Relaxed structures from a DFT study of interstitial O in amorphous In-Zn oxide (In:Zn = 5:1)

They can include metastable forms and reference structures, such as a clean host or a free molecule. Learned potentials proposed many of the starting structures, and made any amorphous part.

A periodic cell (In60O103Zn12), relaxed in r2SCAN:
175
Lattice="13.2354 0 0 0 13.2354 0 0 0 13.2354" pbc="T T T"
O 10.948 2.99 0.11
O 3.385 4.27 0.174
Zn 0.009 6.319 0.324
In 6.796 6.189 0.388
O 0.705 11.739 0.39
O 5.801 12.74 0.526
In 7.898 13.021 0.598
O 8.339 1.832 0.685
In 12.901 3.068 0.78
O 4.831 6.913 0.825
O 9.05 8.53 0.808
O 11.285 10.466 0.852
In 4.222 8.966 1.029
O 6.648 4.112 1.14
O 0.148 1.032 1.239
O 11.191 6.224 1.154
O 3.587 10.92 1.197
O 1.611 6.311 1.296
In 11.158 8.436 1.27
Zn 4.855 3.438 1.408
In 12.078 12.369 1.411
O 3.501 1.938 1.548
O 1.254 9.472 1.84
O 6.3 9.484 1.758
Zn 2.445 4.697 1.896
O 5.549 12.729 1.959
In 1.832 11.449 2.167
O 10.558 0.135 2.365
O 0.974 3.588 2.377
O 8.079 11.922 2.362
In 7.798 2.946 2.467
O 6.989 6.67 2.519
In 8.079 8.474 2.592
In 1.612 1.609 2.771
O 11.521 3.616 2.768
In 1.339 7.632 2.818
O 4.153 4.688 2.854
In 10.524 5.537 2.993
In 4.949 6.554 3.035
O 12.349 8.03 3.066
O 3.516 8.078 3.08
In 4.369 0.766 3.159
In 6.319 11.135 3.213
O 13.136 11.802 3.229
O 2.49 13.002 3.271
O 8.758 4.538 3.425
O 5.935 2.341 3.514
In 10.849 1.804 3.558
O 9.488 7.327 3.755
In 9.53 12.236 3.843
O 8.746 1.707 3.883
O 13.055 1.697 4.028
O 10.518 10.416 3.996
In 12.591 9.942 4.098
In 13.043 3.877 4.295
O 0.998 5.811 4.322
O 7.71 9.658 4.257
O 3.125 2.14 4.356
Zn 4.481 3.539 4.418
In 7.89 6.034 4.585
O 5.012 10.098 4.557
O 5.481 12.823 4.567
O 1.152 8.716 4.687
In 7.052 1.009 4.914
O 11.46 5.395 4.895
In 3.16 9.171 4.933
O 5.895 6.667 5.006
In 12.94 13.078 5.012
O 10.866 0.236 5.137
In 12.706 7.064 5.184
In 9.602 9.077 5.317
O 8.13 12.505 5.422
In 6.299 8.69 5.624
O 3.84 4.766 5.738
O 11.638 8.678 5.835
O 13.098 11.113 5.878
Zn 2.331 1.957 6.08
O 8.22 7.736 6.125
Zn 5.024 11.509 6.059
O 11.256 2.97 6.169
O 0.907 3.467 6.176
In 1.885 5.337 6.213
O 1.268 0.381 6.28
Zn 10.189 4.566 6.285
O 6.454 2.305 6.433
O 8.183 4.943 6.399
O 4.085 8.062 6.477
O 3.17 10.667 6.517
In 10.247 1.245 6.898
In 4.832 6.1 6.96
O 0.277 6.472 7.045
O 6.542 10.134 7.033
In 1.566 11.812 7.123
O 9.815 10.315 7.237
In 11.973 10.055 7.386
In 7.974 11.667 7.358
O 5.643 12.542 7.636
In 5.286 1.3 7.796
O 3.368 1.99 7.758
In 12.841 2.814 7.752
O 12.094 0.864 7.856
In 7.256 3.639 7.884
O 10.306 5.742 7.901
In 8.364 6.657 7.877
Zn 3.621 9.263 7.933
O 9.011 0.086 8.075
O 2.869 5.686 8.058
O 9.23 2.858 8.215
O 6.192 7.161 8.218
O 5.311 4.504 8.485
O 0.002 11.293 8.508
In 12.126 6.402 8.576
Zn 6.673 9.187 8.825
O 11.558 8.545 8.883
O 2.759 12.262 8.941
In 3.318 3.797 9.064
O 1.234 2.771 9.19
Zn 4.74 11.771 9.216
O 6.616 1.919 9.318
O 12.147 4.199 9.277
O 2.27 8.958 9.34
O 4.894 9.836 9.316
O 7.917 5.167 9.371
O 8.392 8.094 9.426
In 9.684 9.761 9.372
O 7.807 10.845 9.404
In 9.956 4.305 9.645
In 2.144 6.866 9.619
In 11.87 13.02 9.628
In 2.25 0.938 9.701
In 8.685 1.36 9.715
In 5.984 5.96 10.003
In 1.325 10.948 10.093
O 0.155 6.728 10.213
O 10.682 11.423 10.173
O 10.742 1.368 10.36
O 3.761 2.209 10.417
O 4.167 7.01 10.547
O 0.559 13.109 10.522
O 2.371 4.992 10.725
In 0.483 4.009 10.841
Zn 5.59 1.259 10.913
O 10.576 6.014 10.889
Zn 7.41 11.973 10.901
O 5.462 12.535 10.87
In 12.176 8.29 10.974
In 3.932 9.08 11.032
O 8.921 3.123 11.183
O 13.139 10.083 11.325
In 8.918 7.229 11.377
O 10.195 8.966 11.424
O 8.166 0.429 11.567
O 2.668 10.703 11.64
O 5.856 5.127 11.878
O 7.055 7.746 12.089
O 2.885 0.299 12.172
In 10.538 11.013 12.228
O 1.049 2.467 12.271
In 10.048 1.448 12.359
In 7.231 3.43 12.406
In 3.632 6.065 12.445
O 5.249 9.938 12.447
O 5.537 2.224 12.544
In 0.798 0.309 12.564
In 3.338 2.33 12.586
O 12.791 4.751 12.586
O 8.35 11.245 12.578
In 4.18 11.899 12.609
O 2.797 8.162 12.665
O 11.285 12.976 12.721
In 10.596 4.943 12.776
O 8.589 5.483 12.771
O 12.715 8.068 13.031
In 1.111 9.624 12.992
In 7.25 9.572 13.079

A periodic cell (In60O103Zn12), relaxed in HSE06:
175
Lattice="13.2354 0 0 0 13.2354 0 0 0 13.2354" pbc="T T T"
O 10.952 3.007 0.1
O 3.389 4.29 0.146
Zn 0.01 6.32 0.319
In 6.819 6.192 0.393
O 0.686 11.739 0.368
O 5.794 12.718 0.567
In 7.88 13.017 0.597
O 8.337 1.811 0.7
In 12.908 3.046 0.74
O 4.852 6.916 0.817
O 11.293 10.461 0.84
O 9.075 8.571 0.857
In 4.239 8.957 1.016
O 6.658 4.108 1.12
O 3.545 10.877 1.148
O 0.157 1.027 1.207
O 11.184 6.222 1.179
O 1.58 6.325 1.335
In 11.178 8.44 1.268
Zn 4.855 3.471 1.412
In 12.072 12.367 1.391
O 3.513 1.979 1.557
O 1.246 9.475 1.815
O 6.31 9.493 1.774
Zn 2.436 4.705 1.868
O 5.48 12.661 1.954
In 1.821 11.449 2.133
O 0.961 3.579 2.341
O 10.621 0.113 2.449
O 8.062 11.998 2.402
In 7.795 2.944 2.461
O 6.985 6.68 2.508
In 8.084 8.461 2.611
In 1.617 1.614 2.75
O 11.502 3.603 2.803
O 4.147 4.718 2.843
In 1.341 7.664 2.822
In 10.507 5.518 3.001
In 4.958 6.571 3.03
In 4.377 0.772 3.142
O 3.53 8.086 3.075
O 12.351 8.057 3.075
In 6.336 11.139 3.227
O 13.146 11.783 3.215
O 2.498 13.012 3.197
O 8.725 4.554 3.404
O 5.939 2.337 3.497
In 10.848 1.803 3.595
O 9.474 7.308 3.779
O 8.746 1.728 3.882
In 9.54 12.237 3.872
O 13.072 1.7 4.021
O 10.518 10.425 4.04
In 12.586 9.944 4.107
O 3.12 2.125 4.35
In 13.055 3.882 4.266
O 0.98 5.802 4.337
O 7.723 9.651 4.259
Zn 4.437 3.55 4.396
In 7.888 6.032 4.596
O 5.03 10.102 4.567
O 5.492 12.839 4.558
O 1.177 8.728 4.676
In 7.062 1.014 4.9
O 11.456 5.389 4.89
In 3.184 9.165 4.931
O 5.911 6.685 4.995
In 12.938 13.067 4.971
O 10.883 0.256 5.179
In 12.696 7.052 5.18
In 9.612 9.063 5.327
O 8.145 12.524 5.439
In 6.317 8.701 5.63
O 3.82 4.801 5.72
O 11.647 8.667 5.84
O 13.073 11.114 5.869
Zn 2.294 1.942 6.063
O 8.227 7.744 6.143
Zn 5.026 11.525 6.051
O 11.242 2.964 6.229
O 0.885 3.465 6.168
In 1.864 5.325 6.221
O 1.255 0.346 6.251
Zn 10.2 4.577 6.302
O 6.473 2.295 6.429
O 8.187 4.948 6.402
O 4.109 8.07 6.467
O 3.162 10.66 6.506
In 4.821 6.106 6.945
In 10.276 1.23 6.951
O 0.248 6.45 7.04
O 6.574 10.146 7.031
In 1.551 11.787 7.096
O 9.834 10.31 7.252
In 11.977 10.047 7.386
In 8.007 11.665 7.359
O 5.609 12.555 7.633
O 3.365 1.995 7.739
In 5.283 1.307 7.768
In 12.82 2.839 7.76
O 12.104 0.885 7.939
In 7.261 3.631 7.873
O 10.302 5.746 7.926
In 8.361 6.654 7.882
Zn 3.633 9.261 7.928
O 9.01 0.09 8.095
O 2.86 5.685 8.05
O 9.217 2.855 8.249
O 6.189 7.14 8.205
O 5.297 4.492 8.467
O 0.04 11.245 8.491
In 12.121 6.404 8.586
Zn 6.69 9.203 8.821
O 11.555 8.547 8.888
O 2.736 12.279 8.915
In 3.312 3.792 9.057
O 1.223 2.789 9.163
Zn 4.719 11.773 9.209
O 6.595 1.913 9.296
O 12.143 4.201 9.298
O 2.3 8.933 9.339
O 4.905 9.835 9.316
O 7.901 5.158 9.354
O 8.398 8.092 9.426
In 9.699 9.76 9.382
O 7.84 10.849 9.403
In 2.211 0.957 9.608
In 2.146 6.858 9.619
In 8.661 1.361 9.73
In 9.94 4.304 9.656
In 11.86 13.037 9.697
In 5.971 5.933 9.966
In 1.352 10.946 10.075
O 0.154 6.755 10.197
O 10.733 11.395 10.208
O 10.704 1.354 10.404
O 3.708 2.179 10.403
O 4.177 7.002 10.54
O 0.575 13.12 10.537
O 2.366 4.986 10.696
In 0.49 4.005 10.839
Zn 5.567 1.244 10.89
O 10.554 5.985 10.898
Zn 7.386 11.965 10.899
O 5.445 12.521 10.867
In 12.189 8.317 10.969
In 3.944 9.074 11.022
O 8.886 3.125 11.188
O 13.22 10.046 11.308
In 8.926 7.226 11.368
O 10.2 8.959 11.423
O 8.128 0.427 11.562
O 2.701 10.707 11.607
O 5.873 5.157 11.861
O 7.101 7.753 12.131
O 2.946 0.299 12.282
O 1.065 2.465 12.256
In 10.468 11.01 12.259
In 9.999 1.472 12.384
In 7.209 3.452 12.388
In 3.69 6.071 12.427
O 5.261 9.914 12.448
O 5.533 2.249 12.496
In 0.891 0.305 12.573
In 3.357 2.339 12.581
O 12.801 4.746 12.582
O 8.31 11.241 12.594
In 4.202 11.876 12.61
O 2.82 8.153 12.653
In 10.604 4.959 12.793
O 8.603 5.495 12.779
O 11.119 12.962 12.793
O 12.707 8.065 13.02
In 1.145 9.612 12.979
In 7.251 9.562 13.11

A periodic cell (In60O103Zn12, charge -1, net moment 1 μB), relaxed in r2SCAN:
175
Lattice="13.2354 0 0 0 13.2354 0 0 0 13.2354" pbc="T T T"
O 10.941 2.976 0.057
O 3.372 4.234 0.194
Zn 0.018 6.31 0.329
In 6.78 6.173 0.362
O 0.745 11.698 0.426
O 5.989 12.387 0.647
O 8.328 1.817 0.674
In 12.888 3.041 0.728
In 7.961 12.991 0.699
O 4.802 6.892 0.802
O 9.061 8.486 0.763
O 11.34 10.429 0.808
In 4.043 8.921 1.044
O 6.595 4.088 1.097
O 0.12 1.001 1.224
O 11.219 6.199 1.156
O 1.607 6.346 1.311
In 11.152 8.411 1.256
In 12.079 12.332 1.413
O 3.507 1.924 1.625
Zn 4.818 3.437 1.56
O 3.913 11.005 1.558
O 6.26 9.266 1.71
O 1.695 9.411 1.692
Zn 2.397 4.708 1.889
In 1.918 11.453 2.17
O 8.118 11.564 2.218
O 10.464 0.019 2.319
O 0.905 3.603 2.347
In 7.738 2.966 2.456
O 7.038 6.627 2.491
In 8.115 8.473 2.57
In 1.565 1.621 2.742
In 6.019 11.114 2.681
O 11.457 3.55 2.751
O 4.073 4.773 2.87
In 1.388 7.65 2.857
O 6.047 13.174 2.908
In 10.482 5.473 2.958
In 5.007 6.572 3.009
O 12.43 8.112 3.013
O 3.583 8.079 3.137
O 13.182 11.769 3.208
O 2.448 13.027 3.326
In 4.268 0.854 3.389
In 10.773 1.717 3.474
O 5.851 2.578 3.539
O 8.73 4.505 3.457
O 9.539 7.296 3.719
O 8.674 1.631 3.765
In 9.361 12.134 3.81
O 12.993 1.662 3.991
O 10.525 10.425 4.016
In 12.583 9.965 4.14
O 7.773 9.601 4.241
O 2.958 2.316 4.336
In 12.985 3.837 4.286
O 0.977 5.849 4.313
Zn 4.433 3.643 4.447
O 5.054 10.338 4.501
In 7.905 6.048 4.597
O 1.22 8.841 4.633
In 6.941 0.997 4.775
O 11.442 5.363 4.859
In 3.235 9.283 4.898
O 5.914 6.711 4.991
In 12.889 13.087 5.024
O 10.791 0.212 5.094
In 12.653 7.041 5.148
In 9.604 9.074 5.327
O 4.963 0.264 5.402
O 7.966 12.486 5.378
In 6.326 8.767 5.533
O 3.817 4.829 5.776
O 11.666 8.687 5.822
O 13.07 11.147 5.896
Zn 2.3 1.975 6.081
O 8.245 7.713 6.121
Zn 5.034 11.619 6.07
O 11.238 2.967 6.162
O 0.854 3.491 6.16
In 1.851 5.354 6.216
O 1.233 0.401 6.3
Zn 10.154 4.547 6.281
O 6.615 2.354 6.369
O 8.182 4.952 6.409
O 4.14 8.145 6.439
O 3.197 10.702 6.53
In 10.222 1.238 6.87
In 4.832 6.171 6.96
O 0.236 6.483 7.015
O 6.576 10.081 7.039
In 1.569 11.813 7.103
O 9.826 10.315 7.232
In 5.284 1.197 7.429
In 11.972 10.063 7.407
In 7.912 11.688 7.365
O 3.387 1.991 7.742
In 12.794 2.829 7.74
O 12.086 0.857 7.829
O 5.766 12.466 7.773
In 7.23 3.615 7.894
O 10.313 5.724 7.897
In 8.369 6.646 7.874
Zn 3.665 9.298 7.931
O 9.046 0.047 8.061
O 2.852 5.722 8.057
O 9.233 2.846 8.213
O 6.201 7.171 8.235
O 5.301 4.539 8.488
O 0.044 11.281 8.513
In 12.125 6.389 8.579
Zn 6.689 9.169 8.816
O 11.559 8.535 8.869
O 2.788 12.263 8.926
O 1.224 2.812 9.126
In 3.358 3.802 9.054
O 6.564 1.856 9.182
O 12.141 4.196 9.292
O 2.306 8.984 9.348
O 4.918 9.828 9.347
Zn 4.773 11.768 9.275
O 7.914 5.152 9.365
O 8.416 8.076 9.428
In 9.674 9.768 9.361
O 7.814 10.834 9.42
In 2.227 0.975 9.519
In 9.942 4.288 9.644
In 2.165 6.883 9.641
In 11.884 13.025 9.619
In 8.646 1.34 9.677
In 6.006 5.97 10.009
In 1.393 10.974 10.103
O 0.169 6.74 10.2
O 10.729 11.403 10.157
O 10.744 1.373 10.325
O 3.667 2.177 10.44
O 4.186 7.006 10.54
O 0.61 13.131 10.502
Zn 5.525 1.267 10.744
O 2.388 4.982 10.72
In 0.504 3.986 10.834
O 10.576 6.008 10.878
In 12.183 8.298 10.949
Zn 7.405 11.975 10.919
O 5.461 12.526 10.925
In 3.94 9.083 11.043
O 8.886 3.108 11.168
O 13.173 10.083 11.278
In 8.93 7.238 11.392
O 10.214 8.963 11.411
O 8.227 0.405 11.536
O 2.7 10.731 11.72
O 5.841 5.09 11.865
O 7.031 7.731 12.046
In 10.515 11.01 12.217
In 10.038 1.421 12.316
O 1.039 2.44 12.267
O 2.927 0.258 12.435
In 7.19 3.347 12.4
In 3.661 6.006 12.418
O 5.542 2.106 12.459
O 5.191 9.921 12.52
O 8.355 11.198 12.537
In 0.834 0.277 12.563
In 3.383 2.291 12.631
O 12.802 4.752 12.568
O 2.771 8.116 12.594
In 4.279 11.927 12.71
O 11.309 12.957 12.707
In 10.599 4.939 12.756
O 8.602 5.504 12.78
In 1.086 9.602 12.945
O 12.72 8.062 13.015
In 7.223 9.552 13.064

A periodic cell (In60O103Zn12, charge -1, net moment 1 μB), relaxed in HSE06:
175
Lattice="13.2354 0 0 0 13.2354 0 0 0 13.2354" pbc="T T T"
O 10.931 2.979 0.046
O 3.372 4.262 0.157
Zn 13.231 6.3 0.338
In 6.806 6.207 0.369
O 0.744 11.697 0.404
O 6.057 12.403 0.546
O 8.341 1.772 0.708
In 12.881 3.015 0.684
O 4.825 6.914 0.8
O 9.09 8.552 0.834
O 11.361 10.431 0.787
In 8.03 12.987 0.901
In 4.071 8.942 1.043
O 6.62 4.095 1.067
O 0.118 0.99 1.191
O 11.209 6.191 1.17
O 1.574 6.36 1.339
In 11.169 8.42 1.256
In 12.071 12.332 1.393
Zn 4.825 3.474 1.543
O 3.94 11.03 1.538
O 3.503 1.97 1.606
O 6.269 9.306 1.742
O 1.726 9.426 1.673
Zn 2.382 4.713 1.858
In 1.927 11.463 2.13
O 0.878 3.594 2.308
O 8.114 11.526 2.325
O 10.453 13.201 2.364
In 7.721 2.973 2.453
O 7.032 6.652 2.485
In 8.121 8.474 2.607
In 1.566 1.632 2.714
O 11.42 3.525 2.782
O 4.069 4.805 2.842
In 6.019 11.113 2.763
In 1.393 7.678 2.854
O 6.049 13.166 2.876
In 10.46 5.453 2.958
In 5.014 6.591 3.007
O 12.44 8.134 3.009
O 3.6 8.095 3.132
O 13.184 11.75 3.185
O 2.463 13.046 3.249
In 4.284 0.869 3.343
O 8.693 4.522 3.433
In 10.748 1.693 3.469
O 5.836 2.588 3.507
O 8.653 1.631 3.746
O 9.53 7.27 3.744
In 9.387 12.1 3.893
O 12.992 1.65 3.961
In 12.59 9.957 4.149
O 10.532 10.401 4.069
O 2.947 2.303 4.309
In 12.975 3.82 4.263
O 0.954 5.843 4.32
O 7.781 9.562 4.29
Zn 4.388 3.654 4.409
O 5.064 10.334 4.541
In 7.906 6.048 4.612
O 1.249 8.86 4.611
In 6.923 0.973 4.743
O 11.433 5.338 4.848
In 3.253 9.265 4.908
O 5.926 6.72 4.986
In 12.9 13.067 4.969
O 10.811 0.222 5.107
In 12.632 7.009 5.144
O 4.939 0.291 5.385
In 9.615 9.044 5.363
O 7.966 12.491 5.399
In 6.343 8.757 5.583
O 3.79 4.864 5.74
O 11.684 8.662 5.829
O 13.045 11.146 5.884
Zn 2.282 1.948 6.056
O 0.835 3.475 6.145
O 8.262 7.69 6.148
Zn 4.978 11.66 6.054
O 11.236 2.954 6.214
In 1.824 5.333 6.213
O 1.227 0.36 6.252
O 6.625 2.333 6.347
Zn 10.161 4.542 6.303
O 8.188 4.944 6.407
O 4.166 8.149 6.441
O 3.179 10.692 6.528
In 10.264 1.215 6.898
In 4.812 6.163 6.943
O 0.201 6.444 7.009
O 6.638 10.053 7.081
In 1.549 11.795 7.085
O 9.85 10.303 7.251
In 5.279 1.203 7.399
In 11.978 10.044 7.406
In 7.899 11.696 7.384
O 3.38 1.985 7.72
O 5.749 12.465 7.746
In 12.788 2.838 7.751
O 12.102 0.863 7.895
In 7.23 3.598 7.861
O 10.307 5.722 7.922
In 8.36 6.631 7.891
Zn 3.679 9.297 7.937
O 9.051 0.05 8.05
O 2.837 5.714 8.041
O 9.227 2.85 8.229
O 6.188 7.137 8.222
O 5.274 4.515 8.46
O 0.088 11.211 8.492
In 12.118 6.388 8.59
O 11.549 8.533 8.879
Zn 6.714 9.174 8.853
O 2.77 12.269 8.911
In 3.337 3.782 9.037
O 6.546 1.859 9.143
O 1.215 2.797 9.116
O 12.146 4.197 9.302
O 7.887 5.128 9.341
Zn 4.774 11.767 9.264
O 8.416 8.075 9.434
O 2.337 8.954 9.356
O 4.93 9.824 9.358
In 9.683 9.778 9.368
In 2.21 0.969 9.488
O 7.843 10.854 9.453
In 8.637 1.35 9.647
In 9.929 4.29 9.649
In 2.164 6.865 9.635
In 11.865 13.056 9.686
In 5.973 5.924 9.959
In 1.411 10.956 10.085
O 0.167 6.77 10.183
O 10.772 11.39 10.187
O 10.722 1.394 10.352
O 3.638 2.155 10.424
O 4.185 6.993 10.541
O 0.611 13.121 10.515
Zn 5.532 1.263 10.728
O 2.376 4.968 10.683
In 0.507 3.978 10.829
O 10.552 5.99 10.881
In 12.186 8.319 10.946
O 5.444 12.524 10.92
In 3.953 9.074 11.044
Zn 7.403 12.002 10.958
O 8.871 3.151 11.193
O 13.234 10.047 11.266
In 8.933 7.252 11.391
O 10.213 8.97 11.413
O 8.193 0.458 11.458
O 2.717 10.728 11.699
O 5.872 5.143 11.852
O 7.085 7.788 12.113
In 10.467 11.019 12.241
In 9.966 1.44 12.317
O 1.048 2.433 12.253
O 5.532 2.168 12.408
In 7.166 3.396 12.364
In 3.704 6.031 12.418
O 2.966 0.266 12.491
O 5.2 9.917 12.523
In 0.898 0.272 12.564
In 3.394 2.309 12.612
O 12.8 4.74 12.559
O 2.801 8.122 12.603
O 8.342 11.257 12.612
In 4.277 11.906 12.686
In 10.594 4.941 12.758
O 8.623 5.561 12.796
O 11.178 12.961 12.758
In 1.104 9.583 12.938
O 12.716 8.059 13.01
In 7.235 9.59 13.116

A periodic cell (In60O103Zn12, charge -1, net moment 1 μB), relaxed in r2SCAN:
175
Lattice="13.2354 0 0 0 13.2354 0 0 0 13.2354" pbc="T T T"
O 3.456 4.311 0.126
Zn 13.228 6.104 0.331
In 13.031 2.829 0.357
O 10.951 2.933 0.351
O 8.092 7.926 0.385
O 0.412 11.255 0.511
O 4.874 7.154 0.582
In 7.516 12.991 0.617
In 6.744 6.142 0.673
O 8.198 1.754 0.777
O 2.682 12.204 0.842
O 5.483 12.648 0.82
O 0.201 0.826 1.031
O 11.286 6.044 1.042
O 6.568 4.037 1.137
O 11.054 10.3 1.062
O 1.54 6.339 1.358
In 11.261 8.257 1.419
O 2.144 9.225 1.398
O 3.573 1.73 1.531
In 4.29 9.005 1.488
In 11.916 12.369 1.523
Zn 2.464 4.733 1.743
Zn 4.904 3.21 1.755
O 6.36 9.602 1.797
O 1.008 3.442 1.952
In 4.198 13.04 2.438
In 7.776 2.914 2.501
In 7.991 8.412 2.489
In 1.792 11.108 2.484
O 10.652 0.341 2.61
In 1.64 1.473 2.636
O 7.802 12.281 2.575
O 4.079 4.634 2.811
O 6.809 6.653 2.809
O 9.837 7.581 2.815
In 10.51 5.471 2.866
In 1.467 7.707 2.867
O 4.012 10.728 2.853
O 12.579 8.141 3.142
O 11.668 3.79 3.208
O 8.688 4.612 3.24
O 13.056 11.767 3.204
O 3.633 7.904 3.344
In 6.37 11.024 3.436
O 2.354 12.951 3.473
O 5.861 2.555 3.58
In 4.851 6.293 3.687
O 13.087 1.623 3.917
In 10.888 2.005 3.918
In 9.418 12.523 3.948
O 8.713 1.753 4.004
In 0.356 3.763 4.034
O 1.455 9.531 4.076
O 2.398 2.745 4.219
O 7.743 9.518 4.232
In 12.434 10.028 4.223
O 10.405 10.689 4.208
O 0.828 5.941 4.263
O 5.343 12.907 4.269
Zn 4.186 3.466 4.497
In 8.022 5.959 4.663
In 6.863 1.087 4.848
In 3.435 9.531 4.784
O 10.64 5.815 4.942
In 12.917 13.088 4.976
In 12.303 6.98 5.068
O 5.384 10.249 5.138
O 10.862 0.263 5.327
O 3.759 5.252 5.42
O 6.091 6.596 5.351
O 7.932 12.57 5.513
In 9.42 9.526 5.649
O 11.604 8.793 5.798
O 8.561 7.61 5.906
In 6.436 8.614 5.936
O 13.161 11.185 5.922
Zn 4.804 11.94 5.942
Zn 2.14 2.089 6.016
O 11.165 2.872 6.149
O 0.76 3.698 6.211
In 1.79 5.553 6.163
Zn 10.189 4.491 6.33
O 1.071 0.589 6.418
O 4.109 8.193 6.415
O 8.212 4.866 6.464
O 3.153 10.906 6.49
O 6.593 2.199 6.559
O 0.162 6.708 6.848
O 3.691 2.64 6.979
In 10.2 1.206 7.083
In 4.765 6.211 7.059
O 7.524 9.829 7.143
In 1.525 11.987 7.174
In 12.122 10.02 7.446
O 10.103 10.573 7.414
In 7.807 11.835 7.516
O 5.586 12.615 7.606
In 12.841 2.762 7.713
In 8.488 6.685 7.793
Zn 3.629 9.377 7.844
In 5.179 1.445 7.868
In 7.287 3.641 7.95
O 10.384 5.696 7.922
O 2.782 5.794 7.994
O 11.999 0.921 8.141
O 6.356 7.319 8.081
O 8.995 0.08 8.303
O 9.301 2.867 8.359
O 5.352 4.652 8.459
In 12.197 6.44 8.487
O 13.206 11.399 8.56
In 3.341 3.808 8.822
O 11.668 8.52 8.93
O 2.682 12.341 8.975
O 1.338 2.711 9.054
Zn 6.85 9.117 9.147
O 12.197 4.17 9.221
O 2.28 9.02 9.195
O 4.95 9.9 9.243
Zn 4.624 11.818 9.18
O 8.755 8.03 9.342
O 6.72 1.99 9.361
O 7.969 5.223 9.376
In 9.772 9.821 9.39
O 7.846 10.858 9.525
O 3.987 1.879 9.638
In 10.008 4.394 9.666
In 2.177 6.932 9.764
In 8.724 1.433 9.899
In 11.82 12.978 9.855
In 2.097 0.94 9.967
In 6.138 6.172 9.975
In 1.294 10.824 10.042
O 0.161 6.555 10.182
O 4.282 7.053 10.292
O 10.686 11.363 10.435
O 2.553 4.878 10.579
O 10.704 1.273 10.701
In 0.583 4.101 10.676
Zn 5.592 1.2 10.799
O 5.469 12.464 10.839
O 0.511 12.932 10.779
In 3.958 9.062 10.944
O 10.544 6.064 11
Zn 7.434 11.981 10.956
O 6.824 8.142 11.113
In 12.055 8.064 11.059
O 13.208 9.783 11.224
O 8.979 3.197 11.333
In 8.776 7.262 11.465
O 10.151 8.898 11.604
O 2.643 10.699 11.619
O 8.014 0.434 11.692
O 3.028 0.448 11.858
O 5.895 5.298 11.873
O 2.447 7.743 11.898
O 1.24 2.435 12
O 5.459 2.291 12.322
In 7.129 3.561 12.345
In 3.821 6.04 12.286
O 12.761 4.624 12.418
In 10.241 10.881 12.435
In 4.197 11.963 12.514
In 9.893 1.405 12.654
In 3.365 2.39 12.66
In 10.495 4.793 12.74
O 4.854 9.893 12.707
O 8.062 11.134 12.719
O 8.469 5.44 12.785
In 1.204 9.277 12.807
In 1.188 13.019 12.758
In 6.861 9.418 12.873
O 12.723 7.948 13.116
O 10.802 12.795 13.058
